Relaxed structures from a DFT study of interstitial H in amorphous In-Zn oxide (In:Zn = 2:1)

They can include metastable forms and reference structures, such as a clean host or a free molecule. Learned potentials proposed many of the starting structures, and made any amorphous part.

A periodic cell (HIn48O96Zn24, charge +1), relaxed in r2SCAN:
169
Lattice="13.0218 0 0 0 13.0218 0 0 0 13.0218" pbc="T T T"
O 3.624 4.843 0.181
In 0.023 7.542 0.246
O 2.665 1.09 0.335
O 2.216 7.68 0.428
O 10.923 7.972 0.537
O 5.069 2.049 0.629
O 2.488 10.954 0.649
Zn 12.743 4.659 0.865
Zn 9.771 6.347 0.856
O 0.329 12.832 0.93
In 6.952 2.757 0.986
In 5.849 5.919 1.017
Zn 7.242 8.739 0.97
Zn 3.263 9.272 0.957
O 6.413 12.302 1.041
In 3.184 3.019 1.079
O 0.969 3.242 1.117
O 10.804 4.367 1.092
O 5.22 9.365 1.284
O 10.179 0.062 1.436
O 11.657 10.381 1.448
In 8.425 11.774 1.374
O 7.774 6.893 1.49
O 0.34 6.276 1.912
In 2.364 12.624 1.856
O 8.563 9.768 2.068
In 2.426 6.679 2.329
In 12.044 12.151 2.387
O 6.214 4.301 2.471
In 10.591 8.857 2.458
O 4.524 6.646 2.598
O 7.52 1.771 2.747
O 10.422 6.517 2.848
O 2.99 4.069 2.907
O 2.706 8.836 2.912
Zn 9.373 0.881 3.124
In 5.884 12.698 3.096
O 3.799 0.075 3.222
In 10.482 4.29 3.165
In 4.867 8.788 3.295
O 1.031 11.717 3.364
O 8.048 12.29 3.419
In 8.439 6.822 3.694
O 12.386 8.662 3.681
O 1.025 1.495 3.803
In 4.676 4.838 3.805
In 12.616 6.581 3.909
O 5.757 10.649 3.881
O 10.387 2.382 3.99
In 1.298 3.548 3.966
O 6.839 8.116 3.985
O 11.166 12.916 4.024
O 12.393 4.487 4.118
O 8.648 4.786 4.069
In 1.18 9.787 4.053
In 7.288 3.229 4.199
In 7.898 10.148 4.19
O 1.728 6.357 4.276
O 9.572 8.684 4.332
Zn 12.222 1.495 4.4
Zn 2.304 0.083 4.638
O 5.39 3.368 5.246
O 5.842 12.918 5.291
O 4.316 8.77 5.425
O 4.771 6.098 5.464
O 9.018 11.271 5.621
Zn 10.895 11.872 5.631
O 8.056 1.992 5.715
In 11.27 8.808 5.66
Zn 7.796 12.986 5.715
In 2.79 7.278 5.821
O 12.313 10.58 5.849
In 4.836 10.931 5.828
Zn 4.947 1.506 5.927
O 1.555 4.121 5.942
O 11.647 6.715 5.878
O 1.313 8.767 5.869
O 2.728 11.475 5.901
In 6.181 7.776 5.973
O 3.039 1.198 6.118
In 10.115 2.373 6.193
O 12.309 2.403 6.212
O 7.95 6.667 6.401
In 12.585 4.606 6.533
O 6.75 9.794 6.489
O 10.686 0.355 6.803
Zn 9.871 6.446 6.831
O 10.482 4.418 6.942
Zn 2.104 2.615 6.973
In 4.82 4.726 7.027
In 1.088 10.451 7.134
O 9.918 8.781 7.309
Zn 12.598 0.879 7.374
Zn 7.331 2.584 7.537
In 8.461 10.533 7.502
Zn 2.862 12.813 7.474
O 3.097 6.197 7.618
O 7.901 12.676 7.69
O 5.753 1.506 7.752
O 0.891 12.526 7.833
O 6.621 4.399 8.034
O 4.799 11.185 8.001
O 3.662 3.417 8.086
O 5.636 7.566 8.051
O 9.155 2.281 8.186
O 0.33 5.17 8.423
In 7.342 6.328 8.45
Zn 5.788 9.499 8.512
O 2.418 9.442 8.604
In 9.72 0.23 8.713
O 1.222 2.413 8.702
In 6.13 12.675 8.824
In 9.713 4.127 8.945
O 9.462 6.225 8.889
O 12.706 10.284 8.851
In 2.255 4.633 9.1
In 3.61 7.589 9.07
In 10.906 9.254 9.055
O 9.815 11.084 9.079
O 11.73 0.811 9.237
O 3.558 0.082 9.261
Zn 4.82 2.228 9.251
O 7.09 10.663 9.324
O 12.145 7.769 9.811
In 13.005 12.211 9.804
In 3.574 10.984 9.934
Zn 2.384 1.444 9.997
In 12.655 2.466 10.148
In 0.878 8.994 10.103
In 12.536 5.828 10.199
O 4.635 9.054 10.193
O 11.298 4.076 10.315
O 3.909 5.422 10.27
O 1.937 7.209 10.423
O 6.183 1.008 10.495
O 7.307 6.895 10.484
O 8.481 3.625 10.573
O 9.039 0.239 10.715
Zn 9.326 7.14 10.74
O 1.604 11.032 10.704
O 3.873 2.426 10.941
O 1.178 3.888 10.903
O 9.781 9.008 10.884
In 8.413 10.749 10.858
O 0.859 0.854 11.02
Zn 7.864 1.795 11.018
Zn 6.073 8.24 11.296
Zn 7.585 5.172 11.397
Zn 4.65 4.099 11.601
O 4.628 11.761 11.624
O 11.9 11.752 11.644
H 1.018 4.462 11.677
In 3.199 6.527 11.987
In 4.645 0.745 12.088
O 9.421 5.725 12.086
O 0.02 9.262 12.126
O 11.589 2.022 12.157
In 10.083 3.64 12.216
O 12.912 5.766 12.237
O 7.066 9.654 12.229
In 10.403 0.234 12.327
O 5.108 7.144 12.539
In 10.97 9.863 12.477
O 6.365 4.375 12.607
In 0.758 11.202 12.614
O 9.379 11.288 12.594
O 8.621 2.188 12.862
In 0.569 1.612 12.957
Zn 5.602 10.837 13.002

A periodic cell (HIn48O96Zn24, charge +1), relaxed in HSE06:
169
Lattice="13.0218 0 0 0 13.0218 0 0 0 13.0218" pbc="T T T"
O 3.509 4.812 0.116
In 0.022 7.553 0.246
O 2.649 1.07 0.365
O 2.217 7.697 0.418
O 5.046 2.079 0.571
O 10.927 7.99 0.55
O 2.465 10.937 0.654
Zn 12.754 4.676 0.824
Zn 9.82 6.335 0.845
O 0.318 12.793 0.935
In 6.916 2.777 0.986
O 0.977 3.248 0.98
In 5.875 5.949 1.035
Zn 7.244 8.78 0.983
Zn 3.286 9.278 0.965
In 3.158 3.007 1.075
O 10.812 4.348 1.097
O 6.44 12.279 1.087
O 5.23 9.392 1.316
O 10.174 0.06 1.417
In 8.445 11.786 1.399
O 7.766 6.923 1.489
O 11.63 10.382 1.467
O 0.354 6.297 1.909
In 2.359 12.593 1.857
O 8.569 9.792 2.095
In 2.417 6.735 2.324
In 12.042 12.137 2.395
O 6.199 4.327 2.473
In 10.602 8.848 2.467
O 4.504 6.637 2.589
O 7.57 1.85 2.727
O 10.421 6.515 2.829
O 2.995 3.991 2.925
O 2.725 8.85 2.927
Zn 9.379 0.929 3.089
In 5.868 12.624 3.116
O 3.801 0.025 3.209
In 10.491 4.296 3.165
In 4.885 8.779 3.311
O 1.026 11.697 3.359
O 8.037 12.322 3.446
In 8.437 6.827 3.638
O 12.396 8.645 3.684
O 1.025 1.512 3.801
In 4.656 4.832 3.791
In 12.636 6.574 3.909
O 5.783 10.62 3.923
O 10.389 2.403 3.998
In 1.307 3.546 4.009
O 8.649 4.81 4.048
O 6.849 8.102 4.009
In 1.175 9.781 4.049
O 11.18 12.921 4.014
O 12.41 4.494 4.085
In 7.303 3.253 4.198
In 7.918 10.143 4.196
O 1.751 6.373 4.264
O 9.577 8.666 4.32
Zn 12.22 1.504 4.41
Zn 2.334 0.099 4.639
O 5.397 3.368 5.23
O 5.831 12.905 5.289
O 4.346 8.757 5.43
O 4.765 6.074 5.46
O 9.04 11.241 5.619
Zn 10.919 11.891 5.642
O 8.066 2.013 5.71
In 11.255 8.788 5.657
Zn 7.8 12.987 5.681
In 2.813 7.291 5.796
Zn 4.938 1.497 5.918
O 11.647 6.705 5.864
O 1.356 8.788 5.858
O 12.299 10.543 5.854
In 4.845 10.925 5.856
O 2.759 11.484 5.909
O 1.534 4.155 5.955
In 6.198 7.776 5.997
O 3.023 1.232 6.129
In 10.122 2.369 6.204
O 12.293 2.431 6.197
In 12.568 4.613 6.547
O 7.923 6.657 6.461
O 6.758 9.796 6.523
O 10.716 0.372 6.82
Zn 9.853 6.443 6.86
Zn 2.071 2.651 7.002
O 10.482 4.418 6.967
In 4.823 4.688 6.995
In 1.078 10.439 7.133
O 9.933 8.757 7.319
Zn 12.644 0.954 7.452
Zn 7.335 2.586 7.532
In 8.481 10.534 7.498
Zn 2.827 12.822 7.467
O 3.131 6.28 7.613
O 5.743 1.519 7.747
O 7.916 12.679 7.664
O 0.873 12.463 7.83
O 6.586 4.397 8.035
O 4.817 11.222 8.023
O 3.594 3.469 8.104
O 5.651 7.607 8.073
O 9.16 2.278 8.19
O 0.354 5.178 8.413
In 7.309 6.312 8.479
Zn 5.822 9.541 8.53
O 1.038 2.207 8.594
O 2.419 9.474 8.613
In 9.72 0.214 8.706
In 6.165 12.694 8.81
O 9.427 6.196 8.909
O 12.701 10.246 8.864
In 9.715 4.116 8.961
In 3.64 7.686 9.05
In 2.314 4.839 9.066
In 10.916 9.211 9.063
O 9.822 11.055 9.069
Zn 4.771 2.207 9.232
O 3.515 0.104 9.26
O 11.695 0.746 9.295
O 7.115 10.711 9.337
O 12.167 7.719 9.799
In 13 12.177 9.795
Zn 2.316 1.474 9.945
In 3.57 11.024 9.94
In 0.872 8.974 10.099
In 12.61 2.421 10.163
In 12.579 5.772 10.225
O 4.65 9.108 10.204
O 11.3 4.045 10.317
O 3.954 5.466 10.281
O 1.991 7.229 10.397
O 6.161 1.011 10.477
O 7.294 6.882 10.501
O 8.477 3.616 10.571
O 9.033 0.219 10.712
O 1.155 3.96 10.729
Zn 9.315 7.119 10.747
O 1.597 11.026 10.703
O 3.821 2.431 10.915
O 9.799 8.992 10.89
In 8.435 10.729 10.859
O 0.838 0.867 11.035
Zn 7.856 1.778 11.024
Zn 6.065 8.235 11.313
Zn 7.584 5.15 11.413
Zn 4.622 4.099 11.609
H 1.39 4.171 11.64
O 11.904 11.733 11.653
O 4.59 11.79 11.651
In 4.591 0.772 12.049
In 3.212 6.549 11.987
O 9.414 5.7 12.099
O 0.013 9.259 12.122
O 11.56 1.995 12.169
In 10.065 3.618 12.234
O 12.854 5.813 12.245
O 7.064 9.662 12.227
In 10.408 0.197 12.304
In 10.971 9.86 12.488
O 6.334 4.408 12.628
O 5.095 7.164 12.582
In 0.761 11.183 12.604
O 9.376 11.271 12.601
O 8.573 2.219 12.862
In 0.54 1.558 12.975
Zn 5.623 10.867 12.994

A periodic cell (HIn48O96Zn24, charge +1), relaxed in r2SCAN:
169
Lattice="13.0218 0 0 0 13.0218 0 0 0 13.0218" pbc="T T T"
Zn 5.576 10.771 -0.001
O 3.723 4.864 0.188
O 2.656 1.145 0.342
In 12.987 7.584 0.303
H 4.971 8.111 0.26
O 2.187 7.662 0.439
O 5.092 2.056 0.57
O 10.854 8.013 0.575
O 2.455 11.101 0.643
Zn 12.784 4.673 0.793
Zn 7.619 8.654 0.821
Zn 9.849 6.292 0.868
O 0.284 12.912 0.943
In 6.979 2.731 0.96
Zn 2.971 9.376 1.047
O 6.389 12.237 1.043
In 3.217 3.043 1.065
O 10.804 4.367 1.095
In 5.894 5.864 1.059
O 4.955 9.262 1.133
O 0.972 3.264 1.218
O 10.157 0.061 1.442
In 8.413 11.781 1.379
O 7.798 6.851 1.473
O 11.671 10.389 1.456
O 0.338 6.287 1.936
In 2.291 12.737 1.906
O 8.604 9.779 2.073
In 2.412 6.677 2.361
In 12.033 12.158 2.391
O 6.197 4.251 2.472
In 10.604 8.877 2.497
O 4.529 6.638 2.578
O 7.508 1.735 2.729
O 2.996 4.107 2.876
O 10.431 6.513 2.884
O 2.654 8.84 2.953
Zn 9.375 0.863 3.144
In 5.869 12.69 3.086
O 3.8 0.108 3.228
In 10.495 4.27 3.16
In 4.861 8.771 3.223
O 1.008 11.711 3.37
O 8.03 12.268 3.429
O 12.385 8.668 3.706
O 1.046 1.44 3.754
In 4.671 4.822 3.816
In 8.473 6.809 3.79
O 5.724 10.624 3.804
In 1.276 3.509 3.863
In 12.607 6.581 3.918
O 6.838 8.103 3.939
O 10.395 2.362 3.982
O 8.642 4.751 4.037
O 11.158 12.902 4.037
O 12.398 4.479 4.117
In 1.153 9.812 4.135
In 7.293 3.194 4.19
In 7.883 10.144 4.21
O 1.722 6.378 4.302
Zn 12.246 1.458 4.404
O 9.563 8.693 4.355
Zn 2.322 0.059 4.664
O 5.391 3.341 5.24
O 5.852 12.871 5.287
O 4.322 8.754 5.385
O 4.778 6.082 5.463
O 9.057 11.274 5.623
O 8.07 1.961 5.702
In 11.262 8.805 5.682
Zn 10.94 11.876 5.667
Zn 7.812 12.96 5.715
O 1.608 4.081 5.837
In 2.8 7.269 5.837
In 4.83 10.906 5.792
Zn 4.964 1.469 5.914
O 11.636 6.72 5.868
In 6.181 7.778 5.933
O 1.323 8.747 5.926
O 12.343 10.559 5.851
O 2.726 11.44 5.887
O 3.064 1.165 6.131
In 10.142 2.346 6.185
O 12.333 2.396 6.166
O 7.975 6.662 6.309
O 6.785 9.811 6.403
In 12.628 4.577 6.487
O 10.755 0.357 6.834
Zn 9.893 6.398 6.812
Zn 2.13 2.63 6.928
O 10.5 4.395 6.913
In 4.819 4.693 7.015
In 1.088 10.416 7.188
O 9.912 8.775 7.328
Zn 12.696 0.968 7.453
Zn 7.351 2.574 7.529
In 8.487 10.522 7.496
Zn 2.854 12.791 7.483
O 3.148 6.192 7.638
O 5.767 1.501 7.739
O 7.92 12.661 7.697
O 0.904 12.461 7.847
O 6.631 4.4 7.995
O 5.677 7.591 8.023
O 4.808 11.163 7.986
O 3.645 3.411 8.109
O 9.167 2.268 8.173
O 0.364 5.186 8.325
In 7.355 6.324 8.404
O 1.149 2.183 8.548
Zn 5.791 9.502 8.493
In 9.757 0.225 8.713
O 2.432 9.421 8.663
In 6.138 12.66 8.809
In 9.757 4.117 8.923
O 9.439 6.214 8.85
O 12.697 10.256 8.886
In 2.281 4.665 9.111
In 3.634 7.577 9.103
In 10.921 9.189 9.078
O 9.845 11.065 9.079
Zn 4.816 2.19 9.241
O 3.586 0.072 9.264
O 11.735 0.843 9.292
O 7.106 10.634 9.32
In 12.988 12.22 9.801
O 12.158 7.696 9.853
In 3.568 10.973 9.943
Zn 2.37 1.437 9.952
In 12.733 2.53 10.141
In 0.854 8.977 10.15
O 4.666 9.039 10.206
O 11.297 4.08 10.305
O 3.994 5.502 10.312
In 12.736 5.738 10.264
O 1.92 7.18 10.432
O 6.182 1.001 10.48
O 8.486 3.617 10.535
O 7.313 6.874 10.463
O 9.026 0.206 10.708
Zn 9.395 7.101 10.718
O 1.592 11.042 10.708
O 1.119 4.05 10.754
In 8.455 10.785 10.831
O 3.861 2.43 10.923
O 9.78 8.995 10.899
O 0.884 0.871 11.046
Zn 7.874 1.793 10.979
Zn 6.151 8.241 11.199
Zn 7.618 5.153 11.368
Zn 4.683 4.08 11.575
O 4.653 11.734 11.615
O 11.874 11.777 11.645
In 3.099 6.455 12.01
In 4.629 0.724 12.062
O 9.409 5.723 12.088
O 11.597 2.04 12.177
In 10.122 3.662 12.187
O 0.03 9.304 12.175
In 10.39 0.272 12.336
O 12.649 5.866 12.316
O 7.094 9.603 12.251
In 10.969 9.883 12.488
O 6.386 4.405 12.599
O 5.085 7.281 12.645
In 0.73 11.296 12.602
O 9.365 11.29 12.601
O 8.643 2.186 12.826
In 0.564 1.689 12.961

A periodic cell (HIn48O96Zn24, charge +1), relaxed in HSE06:
169
Lattice="13.0218 0 0 0 13.0218 0 0 0 13.0218" pbc="T T T"
O 3.698 4.865 0.2
In 13.017 7.597 0.283
H 4.963 8.099 0.26
O 2.65 1.141 0.362
O 2.2 7.68 0.443
O 5.088 2.067 0.544
O 10.897 8.027 0.564
O 2.431 11.091 0.645
Zn 12.811 4.688 0.791
Zn 9.961 6.277 0.825
Zn 7.564 8.683 0.837
O 0.279 12.9 0.934
In 6.96 2.753 0.966
In 3.208 3.035 1.071
O 10.836 4.344 1.092
In 5.849 5.858 1.062
Zn 3.01 9.391 1.059
O 6.407 12.21 1.076
O 0.987 3.263 1.176
O 4.987 9.265 1.17
O 10.153 0.056 1.416
In 8.43 11.781 1.386
O 7.728 6.87 1.467
O 11.632 10.399 1.467
O 0.352 6.321 1.934
In 2.282 12.718 1.897
O 8.599 9.782 2.076
In 2.401 6.747 2.376
In 12.037 12.155 2.384
O 6.183 4.274 2.483
In 10.616 8.868 2.485
O 4.499 6.628 2.59
O 7.589 1.826 2.712
O 10.422 6.513 2.821
O 3.023 3.994 2.924
O 2.668 8.864 2.967
Zn 9.385 0.907 3.099
In 5.849 12.605 3.1
O 3.797 0.044 3.208
In 10.502 4.279 3.156
In 4.872 8.752 3.251
O 0.996 11.691 3.353
O 8.013 12.284 3.428
In 8.438 6.813 3.617
O 12.385 8.649 3.702
O 1.039 1.442 3.769
In 4.657 4.809 3.825
O 5.747 10.586 3.847
In 1.28 3.495 3.893
In 12.629 6.575 3.926
O 10.402 2.387 3.991
O 8.649 4.792 4.019
O 6.84 8.087 3.97
O 11.159 12.906 4.014
O 12.409 4.488 4.088
In 1.132 9.808 4.13
In 7.315 3.226 4.192
In 7.898 10.13 4.198
O 1.739 6.391 4.304
O 9.558 8.664 4.317
Zn 12.235 1.464 4.409
Zn 2.355 0.064 4.662
O 5.422 3.35 5.244
O 5.839 12.855 5.28
O 4.346 8.735 5.399
O 4.768 6.064 5.47
O 9.048 11.241 5.609
Zn 10.933 11.874 5.646
O 8.076 1.979 5.698
In 11.226 8.786 5.667
Zn 7.805 12.961 5.693
O 1.567 4.085 5.85
O 11.613 6.711 5.844
In 2.813 7.277 5.841
O 12.319 10.524 5.846
In 4.837 10.889 5.824
Zn 4.974 1.471 5.911
O 1.356 8.77 5.913
O 2.752 11.446 5.899
In 6.201 7.763 5.965
O 3.07 1.184 6.131
In 10.137 2.34 6.192
O 12.311 2.4 6.173
O 7.934 6.646 6.418
In 12.61 4.57 6.504
O 6.774 9.795 6.457
O 10.747 0.35 6.828
Zn 9.856 6.365 6.802
Zn 2.127 2.64 6.94
O 10.498 4.385 6.928
In 4.826 4.696 7.021
In 1.078 10.411 7.182
O 9.923 8.789 7.332
Zn 12.684 0.967 7.46
Zn 7.351 2.583 7.525
In 8.497 10.523 7.493
Zn 2.84 12.799 7.476
O 3.146 6.227 7.645
O 5.776 1.489 7.737
O 7.938 12.656 7.679
O 0.89 12.441 7.832
O 6.602 4.392 8.03
O 4.823 11.19 8.006
O 3.628 3.44 8.107
O 5.663 7.59 8.051
O 9.173 2.268 8.174
O 0.361 5.21 8.319
In 7.333 6.307 8.448
O 1.121 2.163 8.539
Zn 5.808 9.515 8.494
In 9.761 0.22 8.709
O 2.427 9.445 8.66
In 6.174 12.661 8.8
In 9.757 4.107 8.938
O 9.429 6.188 8.872
O 12.697 10.252 8.888
In 2.281 4.711 9.104
In 3.63 7.616 9.1
In 10.932 9.184 9.074
O 9.845 11.058 9.076
Zn 4.795 2.168 9.217
O 3.555 0.082 9.264
O 11.736 0.826 9.297
O 7.125 10.652 9.327
O 12.177 7.695 9.846
In 12.994 12.216 9.789
In 3.571 10.998 9.94
Zn 2.349 1.452 9.954
In 12.731 2.521 10.14
In 0.857 8.986 10.144
O 4.666 9.067 10.198
O 11.3 4.063 10.309
O 3.968 5.505 10.329
In 12.717 5.728 10.255
O 1.956 7.231 10.445
O 6.189 0.975 10.472
O 8.492 3.612 10.539
O 7.311 6.864 10.488
O 9.055 0.215 10.706
O 1.109 4.056 10.711
Zn 9.387 7.092 10.716
O 1.592 11.054 10.696
In 8.474 10.758 10.826
O 3.867 2.422 10.91
O 9.804 8.989 10.897
Zn 7.879 1.781 10.989
O 0.869 0.882 11.053
Zn 6.135 8.24 11.197
Zn 7.632 5.139 11.399
Zn 4.657 4.082 11.584
O 4.616 11.754 11.638
O 11.884 11.769 11.64
In 4.627 0.74 12.042
In 3.089 6.458 12.016
O 9.431 5.704 12.093
O 11.589 2.023 12.182
In 10.116 3.632 12.195
O 0.037 9.317 12.173
O 7.083 9.608 12.237
In 10.412 0.244 12.317
O 12.695 5.884 12.305
In 10.98 9.889 12.488
O 6.365 4.422 12.611
In 0.74 11.303 12.581
O 9.365 11.277 12.594
O 5.064 7.288 12.652
O 8.611 2.219 12.831
In 0.559 1.677 12.967
Zn 5.585 10.785 13.011

A periodic cell (HIn48O96Zn24, charge -1), relaxed in r2SCAN:
169
Lattice="13.0218 0 0 0 13.0218 0 0 0 13.0218" pbc="T T T"
O 3.543 4.806 0.213
In 12.978 7.58 0.291
O 2.656 1.088 0.359
O 2.168 7.689 0.419
O 10.867 8.009 0.596
O 5.044 2.043 0.673
O 2.49 10.936 0.654
Zn 12.795 4.642 0.778
Zn 9.757 6.34 0.922
Zn 3.282 9.245 0.905
O 0.35 12.834 0.937
In 6.914 2.771 1.042
Zn 7.243 8.691 1.016
O 6.407 12.314 1.004
In 3.18 2.998 1.137
O 10.829 4.356 1.121
In 5.851 5.926 1.075
O 0.94 3.201 1.278
O 5.216 9.369 1.272
In 8.419 11.744 1.27
O 10.176 0.034 1.402
O 7.764 6.862 1.537
O 11.639 10.404 1.461
O 0.365 6.255 1.905
In 2.388 12.6 1.869
O 8.556 9.768 2.047
In 2.426 6.712 2.33
In 12.066 12.165 2.389
O 6.189 4.285 2.516
In 10.554 8.89 2.482
O 4.507 6.636 2.637
O 7.36 1.684 2.814
O 10.406 6.512 2.915
O 2.715 8.86 2.886
O 3.02 3.998 2.97
In 5.947 12.78 3.095
O 3.828 0.117 3.212
Zn 9.361 0.786 3.158
In 10.453 4.244 3.155
In 4.861 8.847 3.288
O 8.092 12.237 3.337
O 1.064 11.702 3.364
O 12.413 8.651 3.639
O 1 1.42 3.842
O 5.727 10.722 3.842
In 1.236 3.481 3.861
In 4.66 4.827 3.87
In 12.595 6.544 3.856
In 8.477 6.832 3.885
O 6.835 8.139 3.932
O 10.32 2.332 3.997
In 1.189 9.774 4.037
O 11.16 12.885 4.027
O 12.362 4.448 4.085
O 8.632 4.747 4.077
In 7.278 3.196 4.24
In 7.885 10.198 4.196
O 1.715 6.425 4.271
Zn 12.191 1.462 4.443
O 9.606 8.756 4.366
Zn 2.382 0.109 4.65
O 5.435 3.421 5.334
O 5.885 12.947 5.343
O 4.295 8.814 5.409
O 4.758 6.136 5.477
In 11.408 8.807 5.625
O 9.032 11.336 5.659
Zn 10.922 11.887 5.682
O 8.035 1.976 5.781
O 1.543 4.115 5.824
O 11.708 6.697 5.831
In 2.789 7.294 5.825
O 12.378 10.624 5.802
In 6.162 7.825 5.923
O 1.314 8.796 5.882
In 4.916 10.968 5.864
Zn 7.788 12.981 5.924
Zn 5.019 1.558 6
O 2.823 11.517 5.971
O 3.106 1.249 6.114
In 10.099 2.379 6.227
O 12.272 2.424 6.194
O 8.033 6.804 6.281
O 6.806 9.849 6.276
In 12.586 4.617 6.484
O 10.696 0.367 6.85
Zn 2.18 2.715 6.912
O 10.46 4.455 6.933
Zn 9.948 6.5 6.861
In 1.109 10.471 7.15
In 4.9 4.905 7.156
O 10.114 8.73 7.259
Zn 12.681 0.998 7.455
In 8.546 10.352 7.452
Zn 2.833 12.893 7.469
Zn 7.347 2.752 7.584
O 3.067 6.222 7.632
O 5.821 1.586 7.837
O 0.905 12.507 7.834
O 7.863 12.498 7.851
O 6.758 4.606 8.031
O 5.561 7.493 7.96
O 3.708 3.488 8.086
O 5.036 11.101 8.135
O 9.155 2.297 8.195
O 0.332 5.167 8.334
O 1.209 2.234 8.547
In 7.449 6.662 8.479
Zn 5.903 9.435 8.608
O 2.449 9.457 8.621
In 9.733 0.206 8.75
In 9.696 4.173 8.947
O 9.496 6.289 8.905
O 12.696 10.284 8.86
O 7.735 9.111 8.996
In 6.114 12.791 8.975
In 2.246 4.637 9.111
In 3.617 7.591 9.098
In 10.924 9.172 9.103
O 9.797 11.036 9.125
O 3.632 0.056 9.222
O 11.77 0.839 9.265
Zn 4.842 2.351 9.309
O 12.23 7.691 9.764
In 13.009 12.222 9.807
Zn 2.395 1.422 9.933
In 3.605 10.963 9.924
In 0.866 8.99 10.112
In 12.723 2.528 10.155
O 4.689 9.035 10.21
O 11.266 4.073 10.311
O 3.935 5.441 10.276
In 12.695 5.729 10.263
H 6.906 11.547 10.263
O 1.95 7.226 10.439
O 6.138 1.201 10.593
O 8.479 3.664 10.576
O 7.282 6.814 10.577
O 9.186 0.536 10.714
In 8.3 10.434 10.716
O 1.619 11.033 10.698
O 1.074 4.056 10.763
Zn 9.327 7.078 10.825
O 9.868 8.916 10.95
O 0.905 0.87 11.029
O 3.784 2.442 10.953
Zn 7.869 1.876 11.097
Zn 7.543 5.115 11.435
Zn 6.035 8.111 11.366
Zn 4.603 4.1 11.639
O 4.575 11.78 11.65
O 11.925 11.773 11.659
In 3.107 6.45 12.01
In 4.607 0.768 12.121
O 13.012 9.284 12.136
O 11.638 2.048 12.204
In 10.117 3.665 12.223
O 9.366 5.698 12.174
In 10.439 0.235 12.305
O 12.625 5.858 12.314
O 7.033 9.548 12.256
O 9.308 11.289 12.438
In 10.935 9.911 12.499
O 4.997 7.112 12.616
In 0.773 11.207 12.609
O 6.295 4.37 12.655
In 0.58 1.633 12.973
O 8.599 2.299 12.95
Zn 5.626 10.835 12.973
